Relaxed structures: Ag(111) on N-ended Ta2N(0001) (ε-Fe2N structure)

The metal film is strained to fit the substrate, and the learned potential PET-MAD placed it. DFT then relaxed the substrate's upper half and the film's two nearest planes, with the rest of the film rigid.

The substrate's slab alone (24 N and 48 Ta atoms), relaxed in r2SCAN+rVV10:
72
Lattice="10.5579 0 0 -5.2789 9.1434 0 0 0 28.355" pbc="T T F"
Ta 1.843 -0.001 5.504
Ta 7.122 -0.001 5.504
Ta -0.918 1.595 5.501
Ta 4.36 1.595 5.501
Ta 1.722 2.978 5.5
Ta 7.001 2.978 5.5
Ta -0.796 4.571 5.504
Ta 4.483 4.571 5.504
Ta -3.558 6.167 5.501
Ta 1.721 6.167 5.501
Ta -0.917 7.549 5.5
Ta 4.362 7.549 5.5
N 0.001 0 6.625
N 5.28 0 6.625
N -2.639 4.572 6.625
N 2.64 4.572 6.625
Ta 3.531 0 7.868
Ta 8.81 0 7.868
Ta 0.874 1.514 7.87
Ta 6.152 1.514 7.87
Ta -1.766 3.058 7.87
Ta 3.513 3.058 7.87
Ta 0.892 4.572 7.868
Ta 6.171 4.572 7.868
Ta -1.766 6.085 7.87
Ta 3.513 6.085 7.87
Ta -4.405 7.63 7.87
Ta 0.874 7.63 7.87
N 2.639 1.524 9.115
N 7.918 1.524 9.115
N 0 3.048 9.115
N 5.279 3.048 9.115
N 0 6.096 9.115
N 5.279 6.096 9.115
N -2.639 7.62 9.115
N 2.64 7.62 9.115
Ta 1.769 0 10.377
Ta 7.048 0 10.377
Ta -0.885 1.532 10.377
Ta 4.394 1.532 10.377
Ta 1.755 3.04 10.377
Ta 7.033 3.04 10.377
Ta -0.87 4.572 10.377
Ta 4.409 4.572 10.377
Ta -3.524 6.104 10.377
Ta 1.755 6.104 10.377
Ta -0.885 7.611 10.377
Ta 4.394 7.611 10.377
N 0 0 11.552
N 5.279 0 11.552
N -2.64 4.571 11.552
N 2.639 4.571 11.552
Ta 3.473 0 12.803
Ta 8.752 0 12.803
Ta 0.902 1.563 12.803
Ta 6.181 1.563 12.803
Ta -1.737 3.008 12.803
Ta 3.542 3.008 12.803
Ta 0.833 4.572 12.803
Ta 6.112 4.572 12.803
Ta -1.737 6.134 12.803
Ta 3.542 6.134 12.803
Ta -4.376 7.58 12.803
Ta 0.903 7.58 12.803
N 2.639 1.524 13.729
N 7.918 1.524 13.729
N 0 3.048 13.728
N 5.279 3.048 13.728
N -0.001 6.096 13.729
N 5.278 6.096 13.729
N -2.639 7.619 13.728
N 2.639 7.619 13.728

The strained film alone (52 Ag atoms), relaxed in r2SCAN+rVV10:
52
Lattice="10.5579 0 0 -5.2789 9.1434 0 0 0 28.355" pbc="T T F"
Ag 2.506 0.258 16.083
Ag 5.348 0.962 16.083
Ag 8.191 1.665 16.083
Ag 0.475 2.368 16.083
Ag 3.318 3.072 16.083
Ag 6.16 3.775 16.083
Ag -1.555 4.478 16.083
Ag 1.288 5.182 16.083
Ag 4.13 5.885 16.083
Ag -3.585 6.588 16.083
Ag -0.743 7.292 16.083
Ag 2.1 7.995 16.083
Ag 4.942 8.698 16.083
Ag 6.973 0.493 18.397
Ag 9.816 1.196 18.397
Ag 2.1 1.899 18.397
Ag 4.943 2.603 18.397
Ag 7.785 3.306 18.397
Ag 0.07 4.009 18.397
Ag 2.912 4.713 18.397
Ag 5.755 5.416 18.397
Ag -1.96 6.119 18.397
Ag 0.882 6.823 18.397
Ag 3.725 7.526 18.397
Ag -3.991 8.229 18.397
Ag -1.148 8.933 18.397
Ag 8.599 0.025 20.705
Ag 0.884 0.728 20.705
Ag 3.726 1.432 20.705
Ag 6.569 2.135 20.705
Ag -1.146 2.838 20.705
Ag 1.696 3.542 20.705
Ag 4.539 4.245 20.705
Ag 7.381 4.948 20.705
Ag -0.334 5.652 20.705
Ag 2.508 6.355 20.705
Ag 5.351 7.058 20.705
Ag -2.365 7.762 20.705
Ag 0.478 8.465 20.705
Ag 2.508 0.259 23.058
Ag 5.351 0.963 23.058
Ag 8.193 1.666 23.058
Ag 0.478 2.369 23.058
Ag 3.32 3.073 23.058
Ag 6.163 3.776 23.058
Ag -1.553 4.479 23.058
Ag 1.29 5.183 23.058
Ag 4.132 5.886 23.058
Ag -3.583 6.59 23.058
Ag -0.74 7.293 23.058
Ag 2.102 7.996 23.058
Ag 4.945 8.7 23.058
